Relaxed structures from a DFT study of these cases:
- the reaction Hhfac → hfac* + H* (by O-H scission; Hhfac = hexafluoroacetylacetone (enol)) on amorphous Al2O3 with 7.2 OH per nm²
- the reaction OH* + Hhfac → hfac* + H2O (Hhfac = hexafluoroacetylacetone (enol)) on amorphous Al2O3 with 7.2 OH per nm²
- hexafluoroacetylacetone (enol) adsorbed on amorphous Al2O3 with 7.2 OH per nm²

They can include metastable forms and reference structures, such as a clean host or a free molecule. Learned potentials proposed many of the starting structures, and made any amorphous part.

A slab (Al36C5F6H16O63), relaxed in r2SCAN+rVV10 with the first 52 atoms held:
126
Lattice="10.3634 0 0 -0.0736 10.699 0 0 0 32.5" pbc="T T F"
H 0.559 4.656 6
H 9.607 0.713 6.198
H 5.632 10.403 6.731
O 0.467 5.129 6.828
O 9.748 10.666 6.761
H 9.216 6.821 7.071
O 5.081 10.394 7.52
H 5.85 3.325 7.611
H 1.074 0.032 7.696
O 8.667 6.339 7.703
O 9.895 2.857 7.856
O 7.309 9.059 7.923
O 7.394 1.112 8.008
O 5.21 2.731 8.013
O 2.407 3.369 8.13
Al 9.449 4.684 8.081
Al 1.776 5.05 8.104
O 2.843 6.349 8.106
Al 8.641 10.293 8.097
O 1.708 0.529 8.281
Al 1.059 2.227 8.485
Al 5.694 1.061 8.626
O 7.882 4.029 8.639
O 9.609 8.793 8.656
Al 8.473 2.212 8.85
Al 5.698 9.097 8.78
Al 8.071 7.672 8.858
O 3.776 9.044 9.201
Al 3.864 3.176 9.336
O 0.419 4.942 9.326
O 9.387 0.712 9.424
Al 3.141 7.388 9.432
O 4.031 1.361 9.509
O 6.329 7.542 9.528
Al 2.936 10.63 9.5
O 5.972 10.427 9.972
Al 6.879 4.149 10.114
O 0.801 2.328 10.245
O 5.134 4.168 10.174
Al 10.305 8.272 10.16
O 1.593 7.613 10.329
O 9.011 7.104 10.36
O 7.605 2.534 10.503
O 2.728 4.054 10.619
Al 0.226 0.58 10.739
O 4.096 6.629 10.674
Al 0.954 4.024 10.782
O 1.936 10.629 10.955
O 7.274 5.504 11.122
Al 5.875 6.843 11.183
O 9.971 9.604 11.252
Al 4.009 4.947 11.604
Al 5.902 10.125 11.644
Al 8.885 5.94 11.718
O 10.039 4.542 11.949
Al 8.039 1.819 12.082
Al 2.002 7.259 12.073
O 9.759 1.322 12.214
O 6.381 8.449 12.2
O 4.4 10.535 12.503
O 6.899 0.57 12.571
O 2.474 5.64 12.568
O 5.23 5.976 12.616
O 0.273 7.417 12.644
O 4.528 3.548 12.748
Al 2.564 10.387 12.681
Al 10.101 9.121 12.896
O 2.752 8.526 13.048
O 7.704 3.127 13.202
O 2.319 1.42 13.333
O 8.6 5.935 13.543
O 0.895 10.214 13.524
Al 0.42 1.194 13.707
Al 6.04 3.327 13.747
Al 3.512 2.583 13.829
Al 9.585 4.347 13.808
Al 7.072 8.479 13.881
Al 5.355 0.223 14.049
O 8.825 8.611 13.964
Al 2.258 5.342 14.312
Al 5.146 6.126 14.322
O 0.27 2.904 14.352
Al 9.972 7.008 14.398
O 5.099 1.907 14.491
O 0.533 5.475 14.524
H 1.221 3.259 14.634
O 2.607 3.717 14.788
O 6.496 7.138 14.842
O 6.643 9.989 14.782
O 9.446 0.884 14.94
O 6.03 4.682 14.868
O 3.501 6.548 14.869
Al 2.863 8.311 14.915
O 3.911 9.964 14.91
O 1.006 8.013 15.131
Al 7.572 5.617 15.332
O 8.657 4.138 15.41
Al 8.073 10.63 15.652
Al 9.218 2.495 15.843
H 3.918 10.002 15.884
O 8.968 6.797 15.966
H 0.884 8.272 16.053
H 8.68 7.675 16.334
O 7.694 1.535 16.413
O 2.987 8.586 16.682
O 8.512 9.367 16.773
H 6.916 1.838 16.885
H 9.441 5.987 17.075
H 0.787 2.738 17.177
O 7.009 5.59 17.155
O 10.217 2.537 17.268
H 3.153 7.839 17.256
H 8.943 9.611 17.593
F 5.469 2.979 17.809
O 9.979 5.516 17.849
C 7.032 4.732 18.065
F 4.666 4.972 18.101
C 5.652 4.162 18.459
C 9.457 4.61 18.58
C 8.132 4.207 18.733
F 1.336 4.018 19.137
H 7.953 3.448 19.481
C 0.101 4.11 19.627
F 5.547 3.909 19.768
F 10.122 2.943 20.165
F 0.129 5.025 20.621

A slab (Al36C5F6H16O63), relaxed in r2SCAN+rVV10 with the first 52 atoms held:
126
Lattice="10.3634 0 0 -0.0736 10.699 0 0 0 32.5" pbc="T T F"
H 0.559 4.656 6
H 9.607 0.713 6.198
H 5.632 10.403 6.731
O 0.467 5.129 6.828
O 9.748 10.666 6.761
H 9.216 6.821 7.071
O 5.081 10.394 7.52
H 5.85 3.325 7.611
H 1.074 0.032 7.696
O 8.667 6.339 7.703
O 9.895 2.857 7.856
O 7.309 9.059 7.923
O 7.394 1.112 8.008
O 5.21 2.731 8.013
O 2.407 3.369 8.13
Al 9.449 4.684 8.081
Al 1.776 5.05 8.104
O 2.843 6.349 8.106
Al 8.641 10.293 8.097
O 1.708 0.529 8.281
Al 1.059 2.227 8.485
Al 5.694 1.061 8.626
O 7.882 4.029 8.639
O 9.609 8.793 8.656
Al 8.473 2.212 8.85
Al 5.698 9.097 8.78
Al 8.071 7.672 8.858
O 3.776 9.044 9.201
Al 3.864 3.176 9.336
O 0.419 4.942 9.326
O 9.387 0.712 9.424
Al 3.141 7.388 9.432
O 4.031 1.361 9.509
O 6.329 7.542 9.528
Al 2.936 10.63 9.5
O 5.972 10.427 9.972
Al 6.879 4.149 10.114
O 0.801 2.328 10.245
O 5.134 4.168 10.174
Al 10.305 8.272 10.16
O 1.593 7.613 10.329
O 9.011 7.104 10.36
O 7.605 2.534 10.503
O 2.728 4.054 10.619
Al 0.226 0.58 10.739
O 4.096 6.629 10.674
Al 0.954 4.024 10.782
O 1.936 10.629 10.955
O 7.274 5.504 11.122
Al 5.875 6.843 11.183
O 9.971 9.604 11.252
Al 4.009 4.947 11.604
Al 5.901 10.125 11.644
Al 8.885 5.94 11.719
O 10.04 4.542 11.95
Al 8.039 1.818 12.082
Al 2.002 7.259 12.074
O 9.759 1.322 12.214
O 6.381 8.449 12.2
O 4.4 10.535 12.504
O 6.9 0.569 12.571
O 2.475 5.641 12.569
O 5.23 5.976 12.616
O 0.273 7.417 12.644
O 4.527 3.548 12.748
Al 2.564 10.387 12.681
Al 10.101 9.121 12.895
O 2.752 8.526 13.048
O 7.702 3.124 13.203
O 2.32 1.419 13.333
O 8.601 5.934 13.544
O 0.895 10.213 13.523
Al 0.42 1.194 13.707
Al 6.039 3.327 13.747
Al 3.512 2.582 13.829
Al 9.59 4.348 13.81
Al 7.073 8.479 13.882
Al 5.356 0.222 14.049
O 8.826 8.609 13.963
Al 2.26 5.343 14.313
Al 5.148 6.125 14.322
O 0.272 2.904 14.352
Al 9.973 7.01 14.399
O 5.099 1.906 14.491
O 0.534 5.477 14.526
H 1.225 3.259 14.634
O 2.606 3.716 14.788
O 6.497 7.138 14.842
O 6.645 9.989 14.783
O 9.447 0.884 14.94
O 6.03 4.681 14.868
O 3.502 6.547 14.87
Al 2.864 8.311 14.916
O 3.914 9.961 14.911
O 1.008 8.013 15.131
Al 7.573 5.616 15.332
O 8.66 4.138 15.409
Al 8.072 10.632 15.654
Al 9.221 2.496 15.843
H 3.921 10 15.886
O 8.97 6.8 15.967
H 0.89 8.265 16.056
H 8.68 7.678 16.333
O 7.695 1.538 16.411
O 2.984 8.586 16.684
O 8.51 9.369 16.775
H 6.917 1.843 16.883
H 9.445 5.996 17.069
H 0.791 2.727 17.178
O 7.013 5.587 17.154
O 10.219 2.535 17.268
H 3.154 7.84 17.258
H 8.959 9.612 17.586
F 5.468 2.997 17.774
O 9.986 5.525 17.844
C 7.042 4.732 18.068
F 4.678 4.982 18.139
C 5.664 4.158 18.461
C 9.468 4.621 18.58
C 8.144 4.216 18.737
F 1.348 4.029 19.127
H 7.968 3.459 19.488
C 0.116 4.125 19.624
F 5.571 3.863 19.761
F 10.139 2.96 20.168
F 0.151 5.044 20.613

A slab (Al36C5F6H16O63), relaxed in r2SCAN+rVV10 with the first 52 atoms held:
126
Lattice="10.3634 0 0 -0.0736 10.699 0 0 0 32.5" pbc="T T F"
H 0.559 4.656 6
H 9.607 0.713 6.198
H 5.632 10.403 6.731
O 0.467 5.129 6.828
O 9.748 10.666 6.761
H 9.216 6.821 7.071
O 5.081 10.394 7.52
H 5.85 3.325 7.611
H 1.074 0.032 7.696
O 8.667 6.339 7.703
O 9.895 2.857 7.856
O 7.309 9.059 7.923
O 7.394 1.112 8.008
O 5.21 2.731 8.013
O 2.407 3.369 8.13
Al 9.449 4.684 8.081
Al 1.776 5.05 8.104
O 2.843 6.349 8.106
Al 8.641 10.293 8.097
O 1.708 0.529 8.281
Al 1.059 2.227 8.485
Al 5.694 1.061 8.626
O 7.882 4.029 8.639
O 9.609 8.793 8.656
Al 8.473 2.212 8.85
Al 5.698 9.097 8.78
Al 8.071 7.672 8.858
O 3.776 9.044 9.201
Al 3.864 3.176 9.336
O 0.419 4.942 9.326
O 9.387 0.712 9.424
Al 3.141 7.388 9.432
O 4.031 1.361 9.509
O 6.329 7.542 9.528
Al 2.936 10.63 9.5
O 5.972 10.427 9.972
Al 6.879 4.149 10.114
O 0.801 2.328 10.245
O 5.134 4.168 10.174
Al 10.305 8.272 10.16
O 1.593 7.613 10.329
O 9.011 7.104 10.36
O 7.605 2.534 10.503
O 2.728 4.054 10.619
Al 0.226 0.58 10.739
O 4.096 6.629 10.674
Al 0.954 4.024 10.782
O 1.936 10.629 10.955
O 7.274 5.504 11.122
Al 5.875 6.843 11.183
O 9.971 9.604 11.252
Al 4.009 4.947 11.604
Al 5.871 10.113 11.635
Al 8.894 5.938 11.706
O 10.089 4.589 11.964
Al 8.004 1.799 12.093
Al 2 7.278 12.091
O 9.721 1.302 12.186
O 6.359 8.446 12.184
O 4.373 10.557 12.481
O 6.874 0.529 12.582
O 2.481 5.639 12.59
O 5.233 5.969 12.619
O 0.3 7.453 12.699
Al 2.545 10.415 12.692
O 4.497 3.584 12.77
Al 10.108 9.157 12.904
O 2.759 8.541 13.066
O 7.602 3.048 13.248
O 2.275 1.493 13.276
O 8.651 5.956 13.516
O 0.897 10.264 13.522
Al 0.38 1.251 13.699
Al 3.506 2.56 13.784
Al 5.993 3.353 13.801
Al 9.763 4.429 13.848
Al 7.069 8.523 13.856
O 8.817 8.641 13.948
Al 5.341 0.242 14.02
O 0.089 2.891 14.306
Al 2.285 5.402 14.329
Al 5.134 6.163 14.321
O 5.053 1.915 14.481
Al 9.982 7.107 14.502
O 0.596 5.571 14.613
O 6.494 7.163 14.786
O 6.565 9.97 14.79
O 9.374 0.808 14.896
O 2.854 3.816 14.894
O 6.042 4.74 14.916
O 3.5 6.594 14.877
Al 2.86 8.377 14.943
O 3.802 10.091 14.877
Al 7.646 5.683 15.089
O 0.999 8.132 15.219
O 8.641 4.228 15.377
Al 9.048 2.505 15.496
H 2.514 3.386 15.736
Al 7.989 10.632 15.662
H 3.821 10.2 15.843
O 8.849 6.805 15.947
H 0.775 8.679 15.992
O 7.541 1.617 16.19
H 8.558 7.652 16.356
H 6.791 1.945 16.69
O 3.204 8.586 16.678
O 2.141 2.273 16.815
O 8.408 9.429 16.829
H 0.624 2.308 17.008
O 10.014 2.588 17.112
F 4.923 2.804 17.242
H 3.258 7.804 17.227
O 0.771 10.409 17.151
H 9.256 9.602 17.259
H 10.034 3.506 17.412
C 2.843 1.783 17.765
C 1.604 10.327 18.053
C 3.985 2.7 18.221
C 2.685 0.577 18.402
F 3.527 3.942 18.443
F 0.856 8.088 18.422
C 1.465 9.122 19.016
H 3.356 0.328 19.209
F 4.614 2.287 19.323
F 2.626 8.688 19.523
F 0.691 9.5 20.055

A slab (Al36C5F6H16O63), relaxed in r2SCAN+rVV10 with the first 52 atoms held:
126
Lattice="10.3634 0 0 -0.0736 10.699 0 0 0 32.5" pbc="T T F"
H 0.559 4.656 6
H 9.607 0.713 6.198
H 5.632 10.403 6.731
O 0.467 5.129 6.828
O 9.748 10.666 6.761
H 9.216 6.821 7.071
O 5.081 10.394 7.52
H 5.85 3.325 7.611
H 1.074 0.032 7.696
O 8.667 6.339 7.703
O 9.895 2.857 7.856
O 7.309 9.059 7.923
O 7.394 1.112 8.008
O 5.21 2.731 8.013
O 2.407 3.369 8.13
Al 9.449 4.684 8.081
Al 1.776 5.05 8.104
O 2.843 6.349 8.106
Al 8.641 10.293 8.097
O 1.708 0.529 8.281
Al 1.059 2.227 8.485
Al 5.694 1.061 8.626
O 7.882 4.029 8.639
O 9.609 8.793 8.656
Al 8.473 2.212 8.85
Al 5.698 9.097 8.78
Al 8.071 7.672 8.858
O 3.776 9.044 9.201
Al 3.864 3.176 9.336
O 0.419 4.942 9.326
O 9.387 0.712 9.424
Al 3.141 7.388 9.432
O 4.031 1.361 9.509
O 6.329 7.542 9.528
Al 2.936 10.63 9.5
O 5.972 10.427 9.972
Al 6.879 4.149 10.114
O 0.801 2.328 10.245
O 5.134 4.168 10.174
Al 10.305 8.272 10.16
O 1.593 7.613 10.329
O 9.011 7.104 10.36
O 7.605 2.534 10.503
O 2.728 4.054 10.619
Al 0.226 0.58 10.739
O 4.096 6.629 10.674
Al 0.954 4.024 10.782
O 1.936 10.629 10.955
O 7.274 5.504 11.122
Al 5.875 6.843 11.183
O 9.971 9.604 11.252
Al 4.009 4.947 11.604
Al 5.894 10.112 11.638
Al 8.89 5.933 11.706
O 10.067 4.56 11.96
Al 8.009 1.816 12.093
Al 1.988 7.262 12.076
O 9.74 1.325 12.209
O 6.379 8.443 12.191
O 4.393 10.522 12.491
O 6.892 0.539 12.578
O 2.481 5.65 12.573
O 5.228 5.978 12.624
O 0.282 7.43 12.676
Al 2.556 10.408 12.691
O 4.509 3.573 12.771
Al 10.099 9.128 12.891
O 2.733 8.537 13.046
O 7.608 3.114 13.181
O 2.307 1.432 13.323
O 8.624 5.93 13.517
O 0.875 10.231 13.547
Al 0.386 1.217 13.715
Al 3.489 2.594 13.835
Al 6.001 3.332 13.792
Al 9.703 4.388 13.828
Al 7.07 8.508 13.875
O 8.822 8.613 13.946
Al 5.349 0.228 14.029
O 0.323 2.936 14.308
Al 2.281 5.36 14.316
Al 5.13 6.148 14.328
O 5.058 1.896 14.482
Al 9.961 7.068 14.486
O 0.57 5.555 14.562
H 1.25 3.253 14.655
O 2.646 3.755 14.809
O 6.489 7.15 14.804
O 6.604 9.984 14.79
O 9.378 0.946 14.921
O 6.043 4.722 14.918
O 3.483 6.612 14.875
Al 2.839 8.357 14.886
O 3.802 9.98 14.9
Al 7.643 5.632 15.099
O 0.996 8.108 15.244
O 8.661 4.137 15.339
Al 8.035 10.65 15.67
H 3.742 10.409 15.789
Al 9.121 2.507 15.886
O 8.85 6.747 15.942
H 0.68 8.763 15.887
H 8.579 7.605 16.348
O 7.595 1.541 16.398
O 8.557 9.36 16.696
O 3.084 8.423 16.796
H 7.021 1.686 17.155
H 3.209 9.348 17.21
O 10.162 2.489 17.25
F 4.585 2.829 17.304
H 2.419 7.965 17.32
H 9.245 9.57 17.343
O 3.801 0.072 17.38
H 0.23 3.287 17.552
O 0.849 10.055 17.784
C 3.402 0.975 18.178
C 4.452 2.072 18.409
C 1.063 0.279 18.597
F 5.672 1.528 18.648
C 2.195 1.103 18.824
F 9.063 0.3 18.995
F 4.177 2.886 19.43
H 2.083 1.915 19.525
C 10.249 0.51 19.579
F 10.227 1.722 20.14
F 10.289 10.306 20.579

A slab (Al36C5F6H16O63), relaxed in r2SCAN+rVV10 with the first 52 atoms held:
126
Lattice="10.3634 0 0 -0.0736 10.699 0 0 0 32.5" pbc="T T F"
H 0.559 4.656 6
H 9.607 0.713 6.198
H 5.632 10.403 6.731
O 0.467 5.129 6.828
O 9.748 10.666 6.761
H 9.216 6.821 7.071
O 5.081 10.394 7.52
H 5.85 3.325 7.611
H 1.074 0.032 7.696
O 8.667 6.339 7.703
O 9.895 2.857 7.856
O 7.309 9.059 7.923
O 7.394 1.112 8.008
O 5.21 2.731 8.013
O 2.407 3.369 8.13
Al 9.449 4.684 8.081
Al 1.776 5.05 8.104
O 2.843 6.349 8.106
Al 8.641 10.293 8.097
O 1.708 0.529 8.281
Al 1.059 2.227 8.485
Al 5.694 1.061 8.626
O 7.882 4.029 8.639
O 9.609 8.793 8.656
Al 8.473 2.212 8.85
Al 5.698 9.097 8.78
Al 8.071 7.672 8.858
O 3.776 9.044 9.201
Al 3.864 3.176 9.336
O 0.419 4.942 9.326
O 9.387 0.712 9.424
Al 3.141 7.388 9.432
O 4.031 1.361 9.509
O 6.329 7.542 9.528
Al 2.936 10.63 9.5
O 5.972 10.427 9.972
Al 6.879 4.149 10.114
O 0.801 2.328 10.245
O 5.134 4.168 10.174
Al 10.305 8.272 10.16
O 1.593 7.613 10.329
O 9.011 7.104 10.36
O 7.605 2.534 10.503
O 2.728 4.054 10.619
Al 0.226 0.58 10.739
O 4.096 6.629 10.674
Al 0.954 4.024 10.782
O 1.936 10.629 10.955
O 7.274 5.504 11.122
Al 5.875 6.843 11.183
O 9.971 9.604 11.252
Al 4.009 4.947 11.604
Al 5.901 10.11 11.638
Al 8.886 5.932 11.703
O 10.065 4.566 11.953
Al 8.015 1.815 12.089
Al 1.994 7.264 12.079
O 9.741 1.315 12.217
O 6.392 8.442 12.192
O 4.396 10.517 12.488
O 6.899 0.54 12.574
O 2.48 5.649 12.573
O 5.229 5.982 12.62
O 0.292 7.447 12.692
Al 2.557 10.411 12.692
O 4.518 3.57 12.758
Al 10.097 9.14 12.897
O 2.749 8.537 13.045
O 7.624 3.115 13.175
O 2.317 1.429 13.324
O 8.634 5.946 13.514
O 0.879 10.232 13.553
Al 0.387 1.218 13.728
Al 3.499 2.595 13.827
Al 6.011 3.331 13.778
Al 9.707 4.39 13.821
Al 7.079 8.51 13.878
Al 5.342 0.231 14.022
O 8.833 8.634 13.98
O 0.34 2.945 14.267
Al 2.289 5.351 14.319
Al 5.143 6.14 14.325
O 5.068 1.899 14.471
Al 9.985 7.069 14.486
H 1.245 3.249 14.647
O 0.577 5.549 14.56
O 2.681 3.755 14.817
O 6.496 7.152 14.808
O 6.594 9.986 14.781
O 6.064 4.721 14.891
O 3.498 6.597 14.864
Al 2.878 8.343 14.877
O 3.793 10.002 14.903
O 9.393 0.957 14.961
Al 7.651 5.637 15.094
O 8.666 4.15 15.329
O 1.048 8.087 15.256
Al 8.001 10.688 15.671
H 3.776 10.397 15.81
Al 9.073 2.522 15.91
O 8.866 6.755 15.943
H 0.742 8.665 15.968
O 7.547 1.57 16.374
H 8.576 7.597 16.355
H 6.731 1.857 16.826
O 3.275 8.371 16.751
O 8.491 9.416 16.751
O 10.163 2.578 17.236
H 3.098 7.631 17.337
H 3.494 9.241 17.251
O 5.285 2.687 17.418
F 0.96 10.351 17.379
O 3.895 0.011 17.456
H 0.089 3.444 17.524
F 4.826 5.279 17.53
H 8.831 9.654 17.615
F 2.697 4.918 17.653
C 4.167 2.982 17.821
C 3.03 0.779 17.991
C 3.904 4.494 18.1
C 3.068 2.144 18.157
C 1.767 0.044 18.464
H 2.185 2.612 18.567
F 2.033 9.603 19.109
F 0.968 0.732 19.262
F 3.93 4.737 19.423

A slab (Al36C5F6H16O63), relaxed in r2SCAN+rVV10 with the first 52 atoms held:
126
Lattice="10.3634 0 0 -0.0736 10.699 0 0 0 32.5" pbc="T T F"
H 0.559 4.656 6
H 9.607 0.713 6.198
H 5.632 10.403 6.731
O 0.467 5.129 6.828
O 9.748 10.666 6.761
H 9.216 6.821 7.071
O 5.081 10.394 7.52
H 5.85 3.325 7.611
H 1.074 0.032 7.696
O 8.667 6.339 7.703
O 9.895 2.857 7.856
O 7.309 9.059 7.923
O 7.394 1.112 8.008
O 5.21 2.731 8.013
O 2.407 3.369 8.13
Al 9.449 4.684 8.081
Al 1.776 5.05 8.104
O 2.843 6.349 8.106
Al 8.641 10.293 8.097
O 1.708 0.529 8.281
Al 1.059 2.227 8.485
Al 5.694 1.061 8.626
O 7.882 4.029 8.639
O 9.609 8.793 8.656
Al 8.473 2.212 8.85
Al 5.698 9.097 8.78
Al 8.071 7.672 8.858
O 3.776 9.044 9.201
Al 3.864 3.176 9.336
O 0.419 4.942 9.326
O 9.387 0.712 9.424
Al 3.141 7.388 9.432
O 4.031 1.361 9.509
O 6.329 7.542 9.528
Al 2.936 10.63 9.5
O 5.972 10.427 9.972
Al 6.879 4.149 10.114
O 0.801 2.328 10.245
O 5.134 4.168 10.174
Al 10.305 8.272 10.16
O 1.593 7.613 10.329
O 9.011 7.104 10.36
O 7.605 2.534 10.503
O 2.728 4.054 10.619
Al 0.226 0.58 10.739
O 4.096 6.629 10.674
Al 0.954 4.024 10.782
O 1.936 10.629 10.955
O 7.274 5.504 11.122
Al 5.875 6.843 11.183
O 9.971 9.604 11.252
Al 4.009 4.947 11.604
Al 5.868 10.118 11.638
Al 8.894 5.937 11.706
O 10.088 4.587 11.964
Al 8.003 1.801 12.095
Al 1.999 7.279 12.09
O 9.721 1.304 12.184
O 6.356 8.448 12.184
O 4.372 10.56 12.493
O 6.87 0.535 12.584
O 2.48 5.64 12.586
O 5.231 5.969 12.618
O 0.299 7.451 12.696
Al 2.543 10.415 12.689
O 4.505 3.577 12.766
Al 10.107 9.156 12.904
O 2.757 8.542 13.066
O 7.603 3.051 13.25
O 2.276 1.49 13.277
O 8.649 5.953 13.517
O 0.897 10.263 13.519
Al 0.38 1.251 13.696
Al 3.505 2.561 13.779
Al 5.994 3.348 13.81
Al 9.76 4.423 13.847
Al 7.066 8.523 13.856
O 8.815 8.637 13.945
Al 5.341 0.242 14.034
O 0.093 2.889 14.307
Al 2.282 5.404 14.324
Al 5.134 6.163 14.321
O 5.045 1.917 14.502
Al 9.976 7.101 14.495
O 0.593 5.569 14.608
O 6.495 7.162 14.786
O 6.573 9.972 14.792
O 9.377 0.806 14.887
O 2.848 3.817 14.878
O 6.043 4.741 14.916
O 3.499 6.594 14.875
Al 2.856 8.374 14.943
O 3.816 10.074 14.895
Al 7.647 5.679 15.091
O 0.993 8.129 15.21
O 8.643 4.224 15.38
Al 9.061 2.5 15.505
H 2.548 3.405 15.746
Al 8.001 10.628 15.663
O 8.851 6.803 15.946
H 3.841 10.172 15.864
H 0.774 8.633 16.01
O 7.558 1.61 16.196
H 8.563 7.65 16.358
O 3.167 8.574 16.685
H 6.869 1.896 16.8
O 8.423 9.424 16.827
O 2.181 2.366 16.88
H 0.635 2.318 17.047
O 10.027 2.601 17.12
H 3.214 7.791 17.233
O 0.735 10.515 17.19
F 4.481 3.555 17.264
H 9.26 9.617 17.271
H 10.045 3.525 17.4
C 2.962 1.763 17.688
C 1.62 10.375 18.034
F 5.332 1.733 18.071
C 4.232 2.535 18.087
C 2.792 0.541 18.294
F 0.789 8.172 18.428
H 3.542 0.21 18.998
C 1.449 9.186 19.009
F 4.133 3.025 19.331
F 2.595 8.705 19.507
F 0.702 9.602 20.052

A slab (Al36C5F6H14O62), relaxed in r2SCAN+rVV10 with the first 52 atoms held:
123
Lattice="10.3634 0 0 -0.0736 10.699 0 0 0 32.5" pbc="T T F"
H 0.559 4.656 6
H 9.607 0.713 6.198
H 5.632 10.403 6.731
O 0.467 5.129 6.828
O 9.748 10.666 6.761
H 9.216 6.821 7.071
O 5.081 10.394 7.52
H 5.85 3.325 7.611
H 1.074 0.032 7.696
O 8.667 6.339 7.703
O 9.895 2.857 7.856
O 7.309 9.059 7.923
O 7.394 1.112 8.008
O 5.21 2.731 8.013
O 2.407 3.369 8.13
Al 9.449 4.684 8.081
Al 1.776 5.05 8.104
O 2.843 6.349 8.106
Al 8.641 10.293 8.097
O 1.708 0.529 8.281
Al 1.059 2.227 8.485
Al 5.694 1.061 8.626
O 7.882 4.029 8.639
O 9.609 8.793 8.656
Al 8.473 2.212 8.85
Al 5.698 9.097 8.78
Al 8.071 7.672 8.858
O 3.776 9.044 9.201
Al 3.864 3.176 9.336
O 0.419 4.942 9.326
O 9.387 0.712 9.424
Al 3.141 7.388 9.432
O 4.031 1.361 9.509
O 6.329 7.542 9.528
Al 2.936 10.63 9.5
O 5.972 10.427 9.972
Al 6.879 4.149 10.114
O 0.801 2.328 10.245
O 5.134 4.168 10.174
Al 10.305 8.272 10.16
O 1.593 7.613 10.329
O 9.011 7.104 10.36
O 7.605 2.534 10.503
O 2.728 4.054 10.619
Al 0.226 0.58 10.739
O 4.096 6.629 10.674
Al 0.954 4.024 10.782
O 1.936 10.629 10.955
O 7.274 5.504 11.122
Al 5.875 6.843 11.183
O 9.971 9.604 11.252
Al 4.009 4.947 11.604
Al 8.877 5.929 11.71
Al 5.971 10.149 11.706
O 10.03 4.535 11.936
Al 8.142 1.889 12.034
Al 1.959 7.278 12.099
O 9.828 1.383 12.167
O 6.356 8.415 12.156
O 2.437 5.647 12.545
O 7.246 0.459 12.62
O 5.222 5.963 12.62
O 4.421 10.524 12.552
O 4.556 3.535 12.736
O 0.225 7.495 12.745
Al 2.52 10.362 12.666
Al 10.019 9.182 12.923
O 2.742 8.519 13.08
O 7.664 3.111 13.168
O 2.33 1.414 13.267
O 8.645 5.986 13.503
O 0.874 10.231 13.506
Al 0.47 1.242 13.667
Al 3.487 2.596 13.773
Al 6.029 3.257 13.804
Al 9.593 4.35 13.825
Al 6.925 8.371 13.867
O 8.564 9.089 13.91
Al 4.935 0.105 14.256
O 0.313 2.93 14.277
Al 2.277 5.303 14.29
Al 5.126 6.031 14.333
Al 7.872 0.121 14.429
O 4.985 1.838 14.475
O 0.57 5.432 14.537
Al 10.021 6.913 14.467
H 1.202 3.268 14.645
O 6.274 9.857 14.636
O 9.401 0.929 14.738
O 2.669 3.716 14.779
O 3.48 6.516 14.843
O 6.01 4.612 14.922
O 6.444 7.058 14.864
Al 2.779 8.24 14.967
O 3.469 10.034 15.045
O 0.934 8.034 15.194
O 8.636 4.101 15.374
Al 7.554 5.568 15.496
O 7.338 1.488 15.64
Al 8.959 2.378 15.793
O 8.92 6.8 15.862
H 3.448 10.083 16.021
H 0.832 8.177 16.145
H 6.58 1.519 16.227
H 8.551 7.522 16.42
O 3.005 8.392 16.729
O 7.646 8.718 17.122
O 6.98 5.674 17.235
H 3.2 7.611 17.246
O 9.743 2.181 17.289
F 5.33 10.611 17.308
F 3.979 5.212 17.709
C 6.635 8.662 17.826
H 9.927 2.926 17.858
C 6.095 6.214 17.96
C 5.886 7.543 18.272
C 6.102 10.047 18.294
F 7.176 0.192 18.518
C 5.061 5.22 18.527
F 5.542 3.981 18.572
H 5.06 7.754 18.934
F 5.339 9.99 19.386
F 4.629 5.55 19.75
